Relaxed structures: Ni2In3 with Zn on 2 of 12 In sites

The cell and atoms relaxed within their starting symmetry. The learned potential PET-MAD chose the sites of any additives.

The crystal (In5Ni4Zn), relaxed in r2SCAN:
{"group": "C2/m", "cell": {"a": 12.929, "b": 4.281, "c": 7.426, "beta": 124.86}, "sites": [["In", "2a", 0, 0, 0], ["In", "4i", 0.173, 0.5, 0.3497], ["In", "4i", 0.177, 0, 0.8351], ["Ni", "4i", 0.0669, 0, 0.4067], ["Ni", "4i", 0.0711, 0.5, 0.8953], ["Zn", "2d", 0, 0.5, 0.5]]}
